Relaxed structures from a DFT study of the etch step (*O)2Si(OH)2 + H2O(g) + H2O(g) → (*O)Si(OH)3 + *OH + H2O(g) (H2O breaking the Si-O back bond, with a second H2O as the proton's relay; once the site has reacted with 1 H2O) on amorphous SiO2 with 4.1 OH per nm²

They can include metastable forms, forms that only their symmetry keeps from distorting, and reference structures, such as a clean host or a free molecule. Many lattices were held, and may come from another functional. Learned potentials proposed many of the starting structures, and made any amorphous part.

A slab (18 H, 63 O and 29 Si atoms), relaxed in r2SCAN+rVV10 with the first 34 atoms held:
110
Lattice="12.0481 0 0 -0.1842 12.0409 0 0 0 27.5" pbc="T T F"
H 6.495 8.504 6
H 1.397 2.37 6.221
H 5.891 4.253 6.189
H 11.44 11.547 6.235
O 0.269 11.591 6.618
O 0.771 2.226 6.933
O 8.161 3.645 7.092
H 10.633 4.226 7.212
Si 6.606 3.958 7.436
Si 6.571 8.685 7.449
Si 0.771 0.764 7.654
O 7.192 10.182 7.743
H 2.94 4.14 7.884
Si 9.444 3.98 8.027
O 5.941 2.668 8.148
O 7.549 7.546 8.092
O 5.076 8.57 8.086
O 2.237 0.405 8.21
O 6.488 5.182 8.481
O 9.145 0.083 8.704
O 11.695 0.874 8.784
O 9.067 5.368 8.81
O 3.884 10.753 8.875
O 9.703 2.679 8.951
Si 7.654 6.183 8.968
Si 7.948 10.878 9
Si 3.326 0.06 9.347
Si 10.2 1.178 9.301
Si 4.285 9.267 9.312
O 8.806 9.659 9.647
O 2.968 8.441 9.835
O 6.863 11.426 10.101
O 5.329 9.28 10.562
O 2.308 11.819 10.685
Si 2.954 4.263 9.35
O 2.983 5.863 9.491
Si 5.351 2.514 9.65
O 4.483 1.15 9.657
O 4.328 3.707 10.008
O 1.72 3.574 10.174
O 7.353 6.428 10.547
Si 2.852 7.022 10.576
O 6.591 2.655 10.687
O 10.258 1.036 10.902
Si 9.265 9.497 11.195
O 1.437 6.791 11.325
O 10.812 9.88 11.375
O 4.163 7.039 11.562
Si 1.262 3.242 11.71
O 9.021 8.004 11.737
Si 7.141 11.495 11.714
O 11.699 3.078 11.753
O 9.027 3.119 11.94
Si 4.987 8.426 11.92
Si 10.377 2.183 12.047
Si 7.525 2.485 11.999
Si 7.691 7.112 11.974
Si 2.04 0.269 12.15
O 8.345 10.493 12.069
O 7.806 0.914 12.169
O 2.011 1.894 12.231
O 0.354 11.762 12.293
O 6.433 8.021 12.48
O 1.66 4.528 12.645
H 4.581 5.679 12.724
Si 11.643 10.39 12.658
O 5.916 11.19 12.731
Si 1.186 6.079 12.765
O 3.983 9.235 12.88
O 0.617 9.197 13.036
H 5.481 4.509 13.211
O 7.976 6.095 13.189
O 6.718 3.017 13.302
O 11.704 6.155 13.31
O 2.78 11.604 13.278
O 10.485 1.462 13.476
O 4.754 5.092 13.475
O 2.028 7.029 13.8
O 10.675 10.814 13.888
Si 3.422 10.286 13.981
H 3.543 4.112 14.309
Si 1.288 8.411 14.296
Si 6.02 11.359 14.376
Si 10.739 0.269 14.541
O 6.31 0.866 14.791
Si 6.711 2.422 14.844
Si 8.176 6.482 14.778
Si 11.296 6.555 14.85
O 2.35 9.467 14.905
O 4.628 10.758 14.932
O 3.311 3.408 14.956
O 9.738 6.871 14.975
O 7.246 10.495 14.974
H 7.318 8.605 15.099
H 8.057 11 15.219
O 0.077 0.686 15.284
H 2.464 3.649 15.343
O 7.218 7.656 15.293
O 0.09 7.908 15.272
O 9.464 0.148 15.543
O 8.219 2.476 15.469
H 4.779 3.359 15.604
H 8.505 3.393 15.646
H 9.023 1.016 15.702
O 7.896 5.157 15.678
O 5.765 3.329 15.767
O 11.756 5.284 15.754
H 6.97 4.915 15.861
H 0.371 0.152 16.025
H 11.594 5.314 16.699

A slab (18 H, 63 O and 29 Si atoms), relaxed in r2SCAN+rVV10 with the first 34 atoms held:
110
Lattice="12.0481 0 0 -0.1842 12.0409 0 0 0 27.5" pbc="T T F"
H 6.495 8.504 6
H 1.397 2.37 6.221
H 5.891 4.253 6.189
H 11.44 11.547 6.235
O 0.269 11.591 6.618
O 0.771 2.226 6.933
O 8.161 3.645 7.092
H 10.633 4.226 7.212
Si 6.606 3.958 7.436
Si 6.571 8.685 7.449
Si 0.771 0.764 7.654
O 7.192 10.182 7.743
H 2.94 4.14 7.884
Si 9.444 3.98 8.027
O 5.941 2.668 8.148
O 7.549 7.546 8.092
O 5.076 8.57 8.086
O 2.237 0.405 8.21
O 6.488 5.182 8.481
O 9.145 0.083 8.704
O 11.695 0.874 8.784
O 9.067 5.368 8.81
O 3.884 10.753 8.875
O 9.703 2.679 8.951
Si 7.654 6.183 8.968
Si 7.948 10.878 9
Si 3.326 0.06 9.347
Si 10.2 1.178 9.301
Si 4.285 9.267 9.312
O 8.806 9.659 9.647
O 2.968 8.441 9.835
O 6.863 11.426 10.101
O 5.329 9.28 10.562
O 2.308 11.819 10.685
Si 2.953 4.258 9.355
O 2.977 5.858 9.503
Si 5.356 2.513 9.642
O 4.483 1.148 9.661
O 4.325 3.7 10.016
O 1.719 3.564 10.183
O 7.365 6.46 10.538
O 6.647 2.664 10.597
Si 2.851 7.02 10.587
O 10.253 1.024 10.903
Si 9.277 9.548 11.197
O 1.44 6.785 11.345
O 10.837 9.891 11.357
O 4.16 7.029 11.58
Si 1.281 3.232 11.726
Si 7.148 11.557 11.719
O 11.724 3.032 11.801
O 9.005 8.071 11.773
O 9.053 3.129 11.912
Si 4.992 8.416 11.914
Si 7.51 2.575 11.971
Si 7.708 7.128 11.966
O 8.408 10.607 12.05
Si 10.369 2.167 12.053
Si 2.061 0.27 12.154
O 7.709 0.996 12.203
O 2.057 1.896 12.251
O 0.371 11.778 12.31
O 6.427 7.993 12.504
Si 11.666 10.393 12.645
O 1.69 4.52 12.655
Si 1.198 6.067 12.787
O 5.962 11.152 12.757
O 4 9.223 12.889
O 0.644 9.201 13.017
H 4.618 5.734 13.134
O 8.045 6.052 13.114
O 6.691 3.234 13.182
H 6.369 4.155 13.193
O 11.72 6.131 13.346
O 2.806 11.601 13.277
O 10.416 1.439 13.49
O 2.04 7.032 13.812
O 5.15 5.37 13.858
O 10.696 10.795 13.878
Si 3.433 10.276 13.982
Si 1.29 8.415 14.29
H 5.404 6.143 14.384
Si 6.06 11.285 14.401
Si 10.711 0.239 14.541
Si 8.229 6.288 14.726
O 6.384 0.789 14.835
Si 11.321 6.55 14.895
O 2.353 9.468 14.905
O 4.636 10.728 14.947
H 5.357 3.372 14.979
O 9.739 6.797 14.981
O 7.232 10.341 14.999
H 7.205 8.293 15.151
H 8.063 10.813 15.232
O 0.032 0.714 15.289
O 7.13 7.333 15.288
O 0.083 7.928 15.258
O 8.014 4.878 15.504
O 9.464 0.031 15.554
H 7.1 4.583 15.676
H 9.053 0.863 15.899
H 8.393 3.083 15.92
O 5.707 3.189 15.861
O 11.836 5.436 15.947
H 11.41 4.577 15.985
H 0.315 0.208 16.054
Si 6.559 1.818 16.08
O 8.142 2.202 16.249
H 5.336 0.646 17.55
O 6.18 1.097 17.478

A slab (18 H, 63 O and 29 Si atoms), relaxed in r2SCAN+rVV10 with the first 34 atoms held:
110
Lattice="12.0481 0 0 -0.1842 12.0409 0 0 0 27.5" pbc="T T F"
H 6.495 8.504 6
H 1.397 2.37 6.221
H 5.891 4.253 6.189
H 11.44 11.547 6.235
O 0.269 11.591 6.618
O 0.771 2.226 6.933
O 8.161 3.645 7.092
H 10.633 4.226 7.212
Si 6.606 3.958 7.436
Si 6.571 8.685 7.449
Si 0.771 0.764 7.654
O 7.192 10.182 7.743
H 2.94 4.14 7.884
Si 9.444 3.98 8.027
O 5.941 2.668 8.148
O 7.549 7.546 8.092
O 5.076 8.57 8.086
O 2.237 0.405 8.21
O 6.488 5.182 8.481
O 9.145 0.083 8.704
O 11.695 0.874 8.784
O 9.067 5.368 8.81
O 3.884 10.753 8.875
O 9.703 2.679 8.951
Si 7.654 6.183 8.968
Si 7.948 10.878 9
Si 3.326 0.06 9.347
Si 10.2 1.178 9.301
Si 4.285 9.267 9.312
O 8.806 9.659 9.647
O 2.968 8.441 9.835
O 6.863 11.426 10.101
O 5.329 9.28 10.562
O 2.308 11.819 10.685
Si 2.963 4.279 9.346
O 3.001 5.877 9.476
Si 5.346 2.514 9.642
O 4.48 1.149 9.658
O 4.322 3.703 10.007
O 1.723 3.61 10.184
O 7.345 6.422 10.546
Si 2.877 7.019 10.583
O 6.596 2.65 10.656
O 10.268 1.05 10.903
Si 9.256 9.502 11.205
O 1.459 6.755 11.331
O 10.796 9.886 11.437
O 4.169 7.035 11.573
Si 1.261 3.255 11.704
O 9.004 8.004 11.725
Si 7.142 11.515 11.713
O 11.698 3.107 11.751
O 9.019 3.156 11.883
Si 4.985 8.415 11.917
Si 10.361 2.22 12.027
Si 7.522 2.513 11.971
Si 7.677 7.109 11.969
Si 2.036 0.268 12.148
O 8.336 10.504 12.072
O 7.804 0.94 12.162
O 1.999 1.901 12.241
O 0.357 11.76 12.31
O 6.432 8.024 12.493
O 1.668 4.509 12.701
Si 11.619 10.413 12.722
O 5.916 11.212 12.729
Si 1.232 6.093 12.793
O 3.996 9.254 12.872
O 0.576 9.207 13.117
O 7.974 6.096 13.194
O 6.714 3.069 13.255
O 2.792 11.628 13.281
O 11.769 6.154 13.382
O 10.427 1.54 13.473
O 2.084 7.061 13.797
O 10.665 10.898 13.939
Si 3.438 10.3 13.973
Si 1.33 8.425 14.333
Si 6.011 11.39 14.37
H 1.182 3.681 14.499
Si 10.713 0.361 14.564
Si 8.322 6.562 14.727
O 9.776 7.292 14.724
O 6.206 0.912 14.755
Si 6.57 2.47 14.761
Si 11.256 6.683 14.858
O 2.389 9.487 14.916
O 4.631 10.773 14.935
O 7.236 10.557 15
H 7.216 8.477 15.207
H 8.047 11.069 15.234
O 0.042 0.735 15.322
H 0.251 1.691 15.337
O 0.836 3.428 15.368
O 7.197 7.518 15.357
O 0.205 7.876 15.36
O 9.398 0.262 15.521
O 5.319 3.227 15.488
O 7.966 2.611 15.575
H 8.264 3.548 15.632
O 8.46 5.213 15.65
H 8.948 1.115 15.7
H 5.402 4.17 15.662
H 11.829 4.71 15.836
H 1.634 3.074 15.854
O 11.176 5.449 15.905
H 9.364 5.171 16.032
H 3.773 2.433 16.122
H 2.783 1.243 16.253
O 2.89 2.181 16.449

A slab (18 H, 63 O and 29 Si atoms), relaxed in r2SCAN+rVV10 with the first 34 atoms held:
110
Lattice="12.0481 0 0 -0.1842 12.0409 0 0 0 27.5" pbc="T T F"
H 6.495 8.504 6
H 1.397 2.37 6.221
H 5.891 4.253 6.189
H 11.44 11.547 6.235
O 0.269 11.591 6.618
O 0.771 2.226 6.933
O 8.161 3.645 7.092
H 10.633 4.226 7.212
Si 6.606 3.958 7.436
Si 6.571 8.685 7.449
Si 0.771 0.764 7.654
O 7.192 10.182 7.743
H 2.94 4.14 7.884
Si 9.444 3.98 8.027
O 5.941 2.668 8.148
O 7.549 7.546 8.092
O 5.076 8.57 8.086
O 2.237 0.405 8.21
O 6.488 5.182 8.481
O 9.145 0.083 8.704
O 11.695 0.874 8.784
O 9.067 5.368 8.81
O 3.884 10.753 8.875
O 9.703 2.679 8.951
Si 7.654 6.183 8.968
Si 7.948 10.878 9
Si 3.326 0.06 9.347
Si 10.2 1.178 9.301
Si 4.285 9.267 9.312
O 8.806 9.659 9.647
O 2.968 8.441 9.835
O 6.863 11.426 10.101
O 5.329 9.28 10.562
O 2.308 11.819 10.685
Si 2.981 4.277 9.345
O 3.011 5.874 9.483
Si 5.358 2.508 9.647
O 4.48 1.149 9.661
O 4.339 3.702 10.01
O 1.741 3.59 10.17
O 7.356 6.428 10.545
Si 2.876 7.019 10.587
O 6.616 2.628 10.655
O 10.279 1.046 10.903
Si 9.247 9.497 11.203
O 1.456 6.75 11.326
O 10.789 9.892 11.41
O 4.164 7.043 11.582
O 11.711 3.111 11.731
Si 1.273 3.253 11.689
O 9.018 8.002 11.734
Si 7.139 11.52 11.715
O 9.041 3.145 11.904
Si 4.99 8.416 11.921
Si 10.384 2.218 12.02
Si 7.537 2.506 11.978
Si 7.687 7.107 11.976
Si 2.03 0.262 12.144
O 8.319 10.489 12.075
O 7.842 0.933 12.165
O 1.993 1.894 12.249
O 0.348 11.756 12.307
O 6.442 8.033 12.48
O 1.696 4.5 12.682
Si 11.622 10.394 12.691
O 5.898 11.265 12.73
Si 1.22 6.075 12.783
O 4.017 9.26 12.892
O 0.577 9.196 13.094
O 6.729 3.067 13.249
O 7.975 6.102 13.197
O 2.764 11.616 13.287
O 11.754 6.116 13.359
O 10.524 1.525 13.468
O 2.064 7.044 13.794
O 10.661 10.866 13.916
Si 3.423 10.293 13.982
Si 1.293 8.397 14.327
Si 5.988 11.451 14.373
Si 10.697 0.325 14.533
H 1.569 3.5 14.456
O 6.221 0.967 14.784
Si 6.669 2.523 14.786
Si 8.207 6.521 14.773
Si 11.298 6.519 14.903
O 9.758 6.95 14.918
O 2.359 9.47 14.908
O 4.597 10.838 14.938
O 7.212 10.599 14.986
H 7.325 8.631 15.085
H 0.752 2.421 15.234
H 8.021 11.101 15.237
O 0.034 0.747 15.321
O 1.273 3.243 15.343
O 7.228 7.686 15.283
O 0.141 7.848 15.32
O 8.171 2.538 15.443
O 9.426 0.247 15.53
O 5.67 3.457 15.626
H 8.975 1.123 15.663
H 8.47 3.445 15.654
O 7.924 5.206 15.691
H 0.148 4.609 15.777
H 7.003 5.039 15.945
O 11.506 5.287 15.908
H 3.67 1.239 15.959
H 4.856 3.017 15.996
H 0.249 0.255 16.12
H 2.747 2.487 16.072
O 3.57 2.083 16.415

A slab (18 H, 63 O and 29 Si atoms), relaxed in r2SCAN+rVV10 with the first 34 atoms held:
110
Lattice="12.0481 0 0 -0.1842 12.0409 0 0 0 27.5" pbc="T T F"
H 6.495 8.504 6
H 1.397 2.37 6.221
H 5.891 4.253 6.189
H 11.44 11.547 6.235
O 0.269 11.591 6.618
O 0.771 2.226 6.933
O 8.161 3.645 7.092
H 10.633 4.226 7.212
Si 6.606 3.958 7.436
Si 6.571 8.685 7.449
Si 0.771 0.764 7.654
O 7.192 10.182 7.743
H 2.94 4.14 7.884
Si 9.444 3.98 8.027
O 5.941 2.668 8.148
O 7.549 7.546 8.092
O 5.076 8.57 8.086
O 2.237 0.405 8.21
O 6.488 5.182 8.481
O 9.145 0.083 8.704
O 11.695 0.874 8.784
O 9.067 5.368 8.81
O 3.884 10.753 8.875
O 9.703 2.679 8.951
Si 7.654 6.183 8.968
Si 7.948 10.878 9
Si 3.326 0.06 9.347
Si 10.2 1.178 9.301
Si 4.285 9.267 9.312
O 8.806 9.659 9.647
O 2.968 8.441 9.835
O 6.863 11.426 10.101
O 5.329 9.28 10.562
O 2.308 11.819 10.685
Si 2.971 4.277 9.345
O 3.003 5.874 9.482
Si 5.352 2.512 9.645
O 4.48 1.149 9.66
O 4.33 3.703 10.008
O 1.731 3.592 10.172
O 7.359 6.428 10.546
Si 2.873 7.019 10.586
O 6.604 2.643 10.658
O 10.27 1.044 10.902
Si 9.253 9.504 11.204
O 1.453 6.751 11.327
O 10.794 9.892 11.42
O 4.162 7.041 11.58
O 11.709 3.098 11.739
Si 1.269 3.246 11.693
O 9.017 8.009 11.736
Si 7.139 11.522 11.713
O 9.035 3.151 11.884
Si 4.991 8.413 11.918
Si 10.374 2.212 12.027
Si 7.534 2.518 11.973
Si 7.69 7.111 11.974
Si 2.027 0.261 12.144
O 8.324 10.499 12.074
O 7.812 0.942 12.169
O 2.005 1.894 12.244
O 0.348 11.756 12.301
O 6.441 8.029 12.481
O 1.697 4.499 12.681
Si 11.617 10.403 12.709
O 5.9 11.243 12.726
Si 1.22 6.074 12.784
O 4.019 9.256 12.893
O 0.574 9.201 13.108
O 7.986 6.11 13.199
O 6.74 3.091 13.253
O 2.769 11.617 13.288
O 11.756 6.105 13.366
O 10.461 1.528 13.472
O 2.061 7.044 13.795
O 10.657 10.879 13.924
Si 3.418 10.285 13.979
Si 1.289 8.397 14.334
H 1.636 3.549 14.423
Si 5.989 11.444 14.362
Si 10.736 0.342 14.556
O 6.173 0.969 14.751
Si 6.627 2.522 14.771
Si 8.212 6.528 14.772
Si 11.317 6.496 14.917
O 2.369 9.458 14.912
O 4.592 10.843 14.938
O 9.771 6.899 14.952
O 7.221 10.628 14.998
H 7.367 8.658 15.082
H 8.037 11.14 15.227
O 0.079 0.676 15.311
H 0.402 1.596 15.252
O 1.315 3.205 15.271
O 7.256 7.713 15.278
O 0.146 7.834 15.33
O 9.434 0.249 15.53
O 8.077 2.548 15.52
H 3.721 0.937 15.592
O 5.538 3.429 15.554
H 8.987 1.113 15.687
H 2.091 2.768 15.674
H 8.381 3.459 15.703
O 7.868 5.221 15.69
H 0.207 4.604 15.804
O 11.549 5.265 15.919
H 4.821 2.937 15.988
H 6.947 5.135 15.972
O 3.468 1.637 16.211
H 3.267 1.176 17.034

A slab (18 H, 63 O and 29 Si atoms), relaxed in r2SCAN+rVV10 with the first 34 atoms held:
110
Lattice="12.0481 0 0 -0.1842 12.0409 0 0 0 27.5" pbc="T T F"
H 6.495 8.504 6
H 1.397 2.37 6.221
H 5.891 4.253 6.189
H 11.44 11.547 6.235
O 0.269 11.591 6.618
O 0.771 2.226 6.933
O 8.161 3.645 7.092
H 10.633 4.226 7.212
Si 6.606 3.958 7.436
Si 6.571 8.685 7.449
Si 0.771 0.764 7.654
O 7.192 10.182 7.743
H 2.94 4.14 7.884
Si 9.444 3.98 8.027
O 5.941 2.668 8.148
O 7.549 7.546 8.092
O 5.076 8.57 8.086
O 2.237 0.405 8.21
O 6.488 5.182 8.481
O 9.145 0.083 8.704
O 11.695 0.874 8.784
O 9.067 5.368 8.81
O 3.884 10.753 8.875
O 9.703 2.679 8.951
Si 7.654 6.183 8.968
Si 7.948 10.878 9
Si 3.326 0.06 9.347
Si 10.2 1.178 9.301
Si 4.285 9.267 9.312
O 8.806 9.659 9.647
O 2.968 8.441 9.835
O 6.863 11.426 10.101
O 5.329 9.28 10.562
O 2.308 11.819 10.685
Si 2.968 4.27 9.347
O 3.008 5.868 9.479
Si 5.354 2.509 9.646
O 4.482 1.147 9.659
O 4.33 3.699 10.011
O 1.726 3.594 10.175
O 7.355 6.432 10.548
Si 2.867 7.018 10.574
O 6.611 2.636 10.657
O 10.274 1.049 10.903
Si 9.247 9.502 11.202
O 1.427 6.776 11.285
O 10.791 9.894 11.393
O 4.147 7.035 11.582
Si 1.27 3.256 11.705
O 9.007 8.011 11.75
Si 7.136 11.517 11.714
O 11.709 3.104 11.754
O 9.034 3.141 11.915
Si 4.969 8.414 11.918
Si 10.381 2.209 12.037
Si 7.531 2.502 11.981
Si 7.674 7.116 11.977
Si 2.034 0.277 12.144
O 8.319 10.49 12.075
O 7.83 0.93 12.165
O 2.019 1.907 12.236
O 0.344 11.783 12.289
O 6.418 8.022 12.492
O 1.693 4.538 12.655
Si 1.185 6.096 12.735
Si 11.621 10.42 12.668
O 5.899 11.251 12.73
O 3.974 9.279 12.841
O 0.596 9.23 13.058
O 7.968 6.109 13.204
O 6.714 3.052 13.256
O 11.718 6.16 13.31
O 2.762 11.625 13.289
O 10.492 1.507 13.476
O 2.032 7.053 13.755
O 10.653 10.859 13.892
Si 3.423 10.299 13.963
H 3.189 4.581 14.168
Si 1.294 8.422 14.283
Si 5.99 11.438 14.372
Si 10.728 0.316 14.545
O 6.198 0.954 14.779
Si 6.652 2.504 14.794
Si 8.223 6.491 14.778
Si 11.33 6.537 14.872
O 2.37 9.462 14.9
O 4.621 10.773 14.926
O 3.555 4.734 15.048
O 9.775 6.871 14.969
H 7.442 8.67 15.047
O 7.232 10.604 14.985
H 3.868 5.668 15.058
H 8.042 11.119 15.221
O 0.07 0.71 15.292
O 4.605 7.259 15.282
H 5.562 7.458 15.346
O 7.299 7.732 15.273
O 0.139 7.882 15.286
H 4.854 3.874 15.373
O 9.449 0.215 15.544
O 8.139 2.495 15.482
H 8.99 1.081 15.683
H 8.472 3.387 15.688
O 5.733 3.485 15.67
O 7.891 5.218 15.717
H 6.973 4.895 15.822
O 11.642 5.298 15.861
H 4.172 7.869 15.888
H 0.501 5.003 15.986
H 0.322 0.207 16.071

A slab (16 H, 62 O and 29 Si atoms), relaxed in r2SCAN+rVV10 with the first 34 atoms held:
107
Lattice="12.0481 0 0 -0.1842 12.0409 0 0 0 27.5" pbc="T T F"
H 6.495 8.504 6
H 1.397 2.37 6.221
H 5.891 4.253 6.189
H 11.44 11.547 6.235
O 0.269 11.591 6.618
O 0.771 2.226 6.933
O 8.161 3.645 7.092
H 10.633 4.226 7.212
Si 6.606 3.958 7.436
Si 6.571 8.685 7.449
Si 0.771 0.764 7.654
O 7.192 10.182 7.743
H 2.94 4.14 7.884
Si 9.444 3.98 8.027
O 5.941 2.668 8.148
O 7.549 7.546 8.092
O 5.076 8.57 8.086
O 2.237 0.405 8.21
O 6.488 5.182 8.481
O 9.145 0.083 8.704
O 11.695 0.874 8.784
O 9.067 5.368 8.81
O 3.884 10.753 8.875
O 9.703 2.679 8.951
Si 7.654 6.183 8.968
Si 7.948 10.878 9
Si 3.326 0.06 9.347
Si 10.2 1.178 9.301
Si 4.285 9.267 9.312
O 8.806 9.659 9.647
O 2.968 8.441 9.835
O 6.863 11.426 10.101
O 5.329 9.28 10.562
O 2.308 11.819 10.685
Si 2.966 4.26 9.355
O 2.991 5.859 9.507
Si 5.357 2.507 9.64
O 4.478 1.15 9.658
O 4.333 3.699 10.022
O 1.733 3.563 10.186
O 7.364 6.458 10.54
O 6.658 2.651 10.574
Si 2.867 7.022 10.591
O 10.268 1.01 10.901
Si 9.278 9.545 11.199
O 1.455 6.781 11.348
O 10.84 9.876 11.385
O 4.169 7.035 11.588
Si 1.279 3.241 11.72
Si 7.159 11.572 11.716
O 11.732 3.028 11.789
O 9.092 3.14 11.85
O 9.001 8.067 11.764
Si 7.557 2.594 11.918
Si 4.997 8.424 11.925
Si 10.382 2.161 12.04
Si 7.701 7.13 11.971
O 8.42 10.621 12.043
Si 2.046 0.252 12.153
O 7.729 1.016 12.186
O 2.043 1.892 12.27
O 0.356 11.775 12.314
O 6.434 8.012 12.503
O 1.695 4.515 12.665
Si 11.646 10.397 12.681
Si 1.231 6.078 12.796
O 5.99 11.176 12.77
O 4.02 9.254 12.897
H 4.678 5.428 13
O 6.832 3.43 13.063
O 8.012 6.076 13.14
O 0.623 9.211 13.083
H 3.613 2.311 13.269
O 2.781 11.6 13.285
O 4.567 2.237 13.387
O 11.761 6.137 13.373
O 10.404 1.455 13.485
O 4.747 4.937 13.828
O 2.075 7.043 13.812
Si 5.454 3.489 13.911
O 10.667 10.824 13.896
Si 3.456 10.304 13.995
Si 1.33 8.418 14.32
Si 6.126 11.22 14.416
Si 10.631 0.266 14.565
Si 8.257 6.356 14.733
Si 11.269 6.616 14.871
O 9.732 7.047 14.854
O 2.394 9.475 14.923
O 7.211 10.108 14.903
O 4.653 10.81 14.943
O 6.819 0.59 15.03
H 6.288 1.39 15.219
H 7.108 8.248 15.17
H 8.067 10.47 15.194
O 0.161 7.885 15.318
H 8.511 0.541 15.399
O 11.971 0.703 15.379
O 7.142 7.3 15.39
O 9.364 0.084 15.55
O 5.839 3.154 15.465
O 8.223 4.92 15.512
H 6.577 3.697 15.791
H 9.065 4.647 15.895
O 11.342 5.376 15.924
H 0.13 4.939 16.103
H 0.118 0.226 16.189

A slab (16 H, 62 O and 29 Si atoms), relaxed in r2SCAN+rVV10 with the first 34 atoms held:
107
Lattice="12.0481 0 0 -0.1842 12.0409 0 0 0 27.5" pbc="T T F"
H 6.495 8.504 6
H 1.397 2.37 6.221
H 5.891 4.253 6.189
H 11.44 11.547 6.235
O 0.269 11.591 6.618
O 0.771 2.226 6.933
O 8.161 3.645 7.092
H 10.633 4.226 7.212
Si 6.606 3.958 7.436
Si 6.571 8.685 7.449
Si 0.771 0.764 7.654
O 7.192 10.182 7.743
H 2.94 4.14 7.884
Si 9.444 3.98 8.027
O 5.941 2.668 8.148
O 7.549 7.546 8.092
O 5.076 8.57 8.086
O 2.237 0.405 8.21
O 6.488 5.182 8.481
O 9.145 0.083 8.704
O 11.695 0.874 8.784
O 9.067 5.368 8.81
O 3.884 10.753 8.875
O 9.703 2.679 8.951
Si 7.654 6.183 8.968
Si 7.948 10.878 9
Si 3.326 0.06 9.347
Si 10.2 1.178 9.301
Si 4.285 9.267 9.312
O 8.806 9.659 9.647
O 2.968 8.441 9.835
O 6.863 11.426 10.101
O 5.329 9.28 10.562
O 2.308 11.819 10.685
Si 2.966 4.266 9.351
O 2.988 5.865 9.486
Si 5.351 2.509 9.636
O 4.48 1.148 9.661
O 4.337 3.704 10.011
O 1.739 3.569 10.184
O 7.379 6.454 10.548
O 6.648 2.628 10.584
Si 2.87 7.017 10.584
O 10.261 1.012 10.903
Si 9.27 9.551 11.204
O 1.457 6.775 11.339
O 10.829 9.895 11.379
O 4.173 7.03 11.565
Si 1.312 3.235 11.727
Si 7.144 11.569 11.718
O 11.753 3.029 11.786
O 8.992 8.077 11.795
Si 7.553 2.587 11.921
O 9.093 3.134 11.855
Si 4.978 8.412 11.914
Si 10.404 2.168 12.034
Si 7.683 7.145 11.974
O 8.408 10.625 12.047
Si 2.067 0.269 12.157
O 7.692 1.015 12.221
O 2.076 1.894 12.253
O 0.372 11.785 12.321
O 6.423 8.026 12.504
O 1.71 4.514 12.666
Si 11.657 10.406 12.665
Si 1.228 6.067 12.784
O 5.958 11.163 12.751
O 3.986 9.233 12.879
O 0.627 9.212 13.045
O 6.81 3.463 13.068
H 7.221 4.341 13.185
O 7.965 6.074 13.165
O 11.744 6.118 13.337
O 2.807 11.604 13.285
O 10.425 1.474 13.486
O 2.048 7.042 13.813
O 10.683 10.83 13.892
Si 3.433 10.275 13.984
Si 1.295 8.416 14.301
Si 6.059 11.291 14.394
Si 10.694 0.276 14.547
H 5.698 3.359 14.578
O 6.393 0.795 14.822
Si 8.213 6.406 14.775
Si 11.347 6.53 14.885
O 2.355 9.474 14.914
O 4.644 10.727 14.944
O 9.767 6.776 14.954
O 7.255 10.375 14.988
H 7.311 8.498 15.153
H 8.068 10.876 15.23
O -0.002 0.745 15.326
O 7.241 7.543 15.336
O 0.094 7.911 15.27
O 9.423 0.096 15.538
O 5.651 3.239 15.543
O 7.913 5.008 15.56
H 6.985 4.783 15.742
H 9.005 0.928 15.869
H 11.541 4.506 15.865
O 11.856 5.41 15.934
Si 6.468 1.906 16.003
H 8.299 3.18 16.026
H 0.242 0.246 16.11
O 8.049 2.268 16.249
O 5.933 1.33 17.414
H 5.06 0.934 17.451
